Relaxed crystal structures

Zn2GeSiP4 (I-4), relaxed in r2SCANh:
{"group": "I-4", "cell": {"a": 5.415, "c": 10.566}, "sites": [["Zn", "2a", 0, 0, 0], ["Zn", "2c", 0, 0.5, 0.25], ["Ge", "2b", 0, 0, 0.5], ["Si", "2d", 0, 0.5, 0.75], ["P", "8g", 0.2381, 0.256, 0.6276]]}

Zn8Ge4Si4BiP15 (P1), relaxed in r2SCANh:
{"group": "P1", "cell": {"a": 7.736, "b": 11.989, "c": 7.727, "alpha": 108.63, "beta": 90.17, "gamma": 108.94}, "sites": [["Zn", "1a", 0, 0, 0], ["Zn", "1a", 0.5744, 0.7075, 0.1354], ["Zn", "1a", 0.7449, 0.4806, 0.2756], ["Zn", "1a", 0.3678, 0.2251, 0.3982], ["Zn", "1a", 0.4898, -0.0219, 0.5229], ["Zn", "1a", 0.1166, 0.7285, 0.6452], ["Zn", "1a", 0.2385, 0.4698, 0.7635], ["Zn", "1a", 0.8658, 0.2358, 0.9014], ["Ge", "1a", -0.0071, -0.0117, 0.5381], ["Ge", "1a", 0.7441, 0.4792, 0.77], ["Ge", "1a", 0.4896, -0.0236, 0.0193], ["Ge", "1a", 0.24, 0.4723, 0.2763], ["Si", "1a", 0.1258, 0.7162, 0.1377], ["Si", "1a", 0.8629, 0.2269, 0.3987], ["Si", "1a", 0.6153, 0.7292, 0.6465], ["Si", "1a", 0.3752, 0.2331, 0.9004], ["Bi", "1a", 0.9191, 0.85, 0.1912], ["P", "1a", 0.5533, 0.6002, 0.816], ["P", "1a", 0.9184, 0.8514, 0.7041], ["P", "1a", 0.0573, 0.6001, 0.8351], ["P", "1a", 0.687, 0.3505, 0.4613], ["P", "1a", 0.3155, 0.1097, 0.0763], ["P", "1a", 0.6727, 0.3582, 0.9595], ["P", "1a", 0.7963, 0.1111, 0.0953], ["P", "1a", 0.436, 0.8501, 0.7103], ["P", "1a", 0.0635, 0.6019, 0.3261], ["P", "1a", 0.4176, 0.8497, 0.2051], ["P", "1a", 0.5478, 0.6017, 0.3472], ["P", "1a", 0.1895, 0.3502, 0.9642], ["P", "1a", 0.8045, 0.1105, 0.5859], ["P", "1a", 0.1649, 0.3417, 0.4516], ["P", "1a", 0.305, 0.1085, 0.6028]]}

ZrZn8Ge3Si4P16 (I-4), relaxed in r2SCANh:
{"group": "I-4", "cell": {"a": 7.682, "c": 21.426}, "sites": [["Zr", "2a", 0, 0, 0], ["Zn", "4e", 0, 0, 0.2449], ["Zn", "4f", 0, 0.5, 0.0004], ["Zn", "8g", 0.247, 0.2475, 0.6266], ["Ge", "2b", 0, 0, 0.5], ["Ge", "2c", 0, 0.5, 0.25], ["Ge", "2d", 0, 0.5, 0.75], ["Si", "8g", 0.2415, 0.756, 0.6275], ["P", "8g", 0.0056, 0.7536, 0.6899], ["P", "8g", 0.0078, 0.2456, 0.4361], ["P", "8g", 0.0113, 0.7432, 0.1849], ["P", "8g", 0.0148, 0.2606, 0.9303]]}

Zn8PbGe3Si4P16 (I-4), relaxed in r2SCANh:
{"group": "I-4", "cell": {"a": 7.707, "c": 21.338}, "sites": [["Zn", "4e", 0, 0, 0.2457], ["Zn", "4f", 0, 0.5, 0.0003], ["Zn", "8g", 0.2457, 0.2466, 0.3729], ["Pb", "2a", 0, 0, 0], ["Ge", "2b", 0, 0, 0.5], ["Ge", "2c", 0, 0.5, 0.25], ["Ge", "2d", 0, 0.5, 0.75], ["Si", "8g", 0.2444, 0.2457, 0.6269], ["P", "8g", 0.0083, 0.2476, 0.6894], ["P", "8g", 0.0091, 0.7538, 0.4362], ["P", "8g", 0.0104, 0.2561, 0.1852], ["P", "8g", 0.0097, 0.7338, 0.9296]]}

Zn8Ge3Si4CP16 (I-4), relaxed in r2SCANh:
{"group": "I-4", "cell": {"a": 7.583, "c": 20.688}, "sites": [["Zn", "4e", 0, 0, 0.2494], ["Zn", "4f", 0, 0.5, 0.0081], ["Zn", "8g", 0.2421, 0.2569, 0.8716], ["Ge", "2a", 0, 0, 0], ["Ge", "2b", 0, 0, 0.5], ["Ge", "2c", 0, 0.5, 0.25], ["Si", "8g", 0.2378, 0.2588, 0.6289], ["C", "2d", 0, 0.5, 0.75], ["P", "8g", 0.0054, 0.7124, 0.8034], ["P", "8g", 0.0064, 0.2529, 0.5615], ["P", "8g", 0.0088, 0.7487, 0.3141], ["P", "8g", 0.0115, 0.2374, 0.07]]}

Zn8Ge4Si4SbP15 (P1), relaxed in r2SCANh:
{"group": "P1", "cell": {"a": 7.721, "b": 11.966, "c": 7.714, "alpha": 108.67, "beta": 90.11, "gamma": 108.95}, "sites": [["Zn", "1a", 0, 0, 0], ["Zn", "1a", 0.5903, 0.72, 0.1308], ["Zn", "1a", 0.7473, 0.4867, 0.268], ["Zn", "1a", 0.3708, 0.2321, 0.3905], ["Zn", "1a", 0.4933, -0.0158, 0.5156], ["Zn", "1a", 0.1201, 0.7351, 0.6386], ["Zn", "1a", 0.2426, 0.4778, 0.7582], ["Zn", "1a", 0.8693, 0.2409, 0.8938], ["Ge", "1a", -0.0038, -0.0063, 0.5314], ["Ge", "1a", 0.7465, 0.4854, 0.7634], ["Ge", "1a", 0.4935, -0.0165, 0.0129], ["Ge", "1a", 0.2441, 0.48, 0.2683], ["Si", "1a", 0.1291, 0.7243, 0.1321], ["Si", "1a", 0.8671, 0.2336, 0.391], ["Si", "1a", 0.6188, 0.7352, 0.6395], ["Si", "1a", 0.3767, 0.2385, 0.8931], ["Sb", "1a", 0.9298, 0.857, 0.1932], ["P", "1a", 0.5574, 0.6077, 0.8113], ["P", "1a", 0.9217, 0.8576, 0.6986], ["P", "1a", 0.0595, 0.6075, 0.8297], ["P", "1a", 0.6903, 0.357, 0.4543], ["P", "1a", 0.3166, 0.115, 0.0692], ["P", "1a", 0.6752, 0.3631, 0.9518], ["P", "1a", 0.8011, 0.1165, 0.088], ["P", "1a", 0.4397, 0.8567, 0.7036], ["P", "1a", 0.066, 0.6089, 0.3193], ["P", "1a", 0.4224, 0.8564, 0.1979], ["P", "1a", 0.5523, 0.6094, 0.3394], ["P", "1a", 0.1923, 0.3567, 0.9566], ["P", "1a", 0.8083, 0.1163, 0.5772], ["P", "1a", 0.1692, 0.35, 0.4453], ["P", "1a", 0.3082, 0.1147, 0.5945]]}

TiZn8Ge3Si4P16 (I-4), relaxed in r2SCANh:
{"group": "I-4", "cell": {"a": 7.665, "c": 21.256}, "sites": [["Ti", "2a", 0, 0, 0], ["Zn", "4e", 0, 0, 0.2474], ["Zn", "4f", 0, 0.5, 0.0002], ["Zn", "8g", 0.2489, 0.2498, 0.6254], ["Ge", "2b", 0, 0, 0.5], ["Ge", "2c", 0, 0.5, 0.25], ["Ge", "2d", 0, 0.5, 0.75], ["Si", "8g", 0.2453, 0.7534, 0.6262], ["P", "8g", 0.0065, 0.7504, 0.688], ["P", "8g", 0.0076, 0.2463, 0.4362], ["P", "8g", 0.0103, 0.7452, 0.1855], ["P", "8g", 0.0142, 0.2501, 0.9342]]}

Zn8Ge4Si4AsP15 (P1), relaxed in r2SCANh:
{"group": "P1", "cell": {"a": 7.679, "b": 11.904, "c": 7.674, "alpha": 108.76, "beta": 90.05, "gamma": 108.86}, "sites": [["Zn", "1a", 0, 0, 0], ["Zn", "1a", 0.612, 0.7394, 0.1278], ["Zn", "1a", 0.7489, 0.4952, 0.2568], ["Zn", "1a", 0.3734, 0.2437, 0.3811], ["Zn", "1a", 0.4974, -0.0055, 0.5061], ["Zn", "1a", 0.1231, 0.7446, 0.6302], ["Zn", "1a", 0.2474, 0.4924, 0.7536], ["Zn", "1a", 0.8728, 0.2465, 0.8821], ["Ge", "1a", -0.0018, -0.0027, 0.5108], ["Ge", "1a", 0.7487, 0.4948, 0.7554], ["Ge", "1a", 0.4976, -0.0058, 0.0051], ["Ge", "1a", 0.2477, 0.493, 0.2569], ["Si", "1a", 0.126, 0.7413, 0.1281], ["Si", "1a", 0.8721, 0.2442, 0.3813], ["Si", "1a", 0.6227, 0.7448, 0.6308], ["Si", "1a", 0.3752, 0.2459, 0.8818], ["As", "1a", 0.9391, 0.8668, 0.1905], ["P", "1a", 0.5635, 0.6207, 0.8079], ["P", "1a", 0.9251, 0.8669, 0.6888], ["P", "1a", 0.0603, 0.6207, 0.8259], ["P", "1a", 0.6933, 0.3669, 0.4451], ["P", "1a", 0.3167, 0.1232, 0.0606], ["P", "1a", 0.6763, 0.3689, 0.9402], ["P", "1a", 0.8073, 0.1236, 0.0788], ["P", "1a", 0.4431, 0.8668, 0.6947], ["P", "1a", 0.0662, 0.6211, 0.3104], ["P", "1a", 0.4252, 0.8669, 0.1892], ["P", "1a", 0.5578, 0.6211, 0.3293], ["P", "1a", 0.1939, 0.3668, 0.9457], ["P", "1a", 0.8136, 0.1234, 0.5631], ["P", "1a", 0.1743, 0.3646, 0.4381], ["P", "1a", 0.3095, 0.1229, 0.5807]]}

Zn8Ge4Si4P15N (P1), relaxed in r2SCANh:
{"group": "P1", "cell": {"a": 7.589, "b": 11.698, "c": 7.588, "alpha": 109.22, "beta": 89.78, "gamma": 108.69}, "sites": [["Zn", "1a", 0, 0, 0], ["Zn", "1a", 0.6672, 0.7841, 0.1148], ["Zn", "1a", 0.7521, 0.5146, 0.223], ["Zn", "1a", 0.3775, 0.2725, 0.3536], ["Zn", "1a", 0.5075, 0.0181, 0.4756], ["Zn", "1a", 0.1275, 0.7666, 0.6063], ["Zn", "1a", 0.2566, 0.5295, 0.7396], ["Zn", "1a", 0.88, 0.2573, 0.8456], ["Ge", "1a", 0.0037, 0.0024, 0.4465], ["Ge", "1a", 0.7528, 0.517, 0.7305], ["Ge", "1a", 0.5046, 0.0182, -0.0185], ["Ge", "1a", 0.2543, 0.5257, 0.2234], ["Si", "1a", 0.108, 0.7874, 0.1194], ["Si", "1a", 0.8837, 0.2698, 0.3521], ["Si", "1a", 0.6318, 0.7686, 0.6036], ["Si", "1a", 0.3691, 0.2621, 0.8478], ["N", "1a", 0.9691, 0.8895, 0.1847], ["P", "1a", 0.5776, 0.6527, 0.7945], ["P", "1a", 0.9323, 0.8914, 0.6591], ["P", "1a", 0.0588, 0.6544, 0.8171], ["P", "1a", 0.6988, 0.3904, 0.4167], ["P", "1a", 0.3139, 0.1419, 0.0345], ["P", "1a", 0.6767, 0.3806, 0.9051], ["P", "1a", 0.8205, 0.1384, 0.0507], ["P", "1a", 0.4488, 0.8908, 0.6672], ["P", "1a", 0.0642, 0.652, 0.2839], ["P", "1a", 0.4246, 0.8883, 0.1599], ["P", "1a", 0.5704, 0.6494, 0.2983], ["P", "1a", 0.1957, 0.3909, 0.9132], ["P", "1a", 0.827, 0.1382, 0.5196], ["P", "1a", 0.1853, 0.4016, 0.4163], ["P", "1a", 0.3117, 0.1416, 0.54]]}
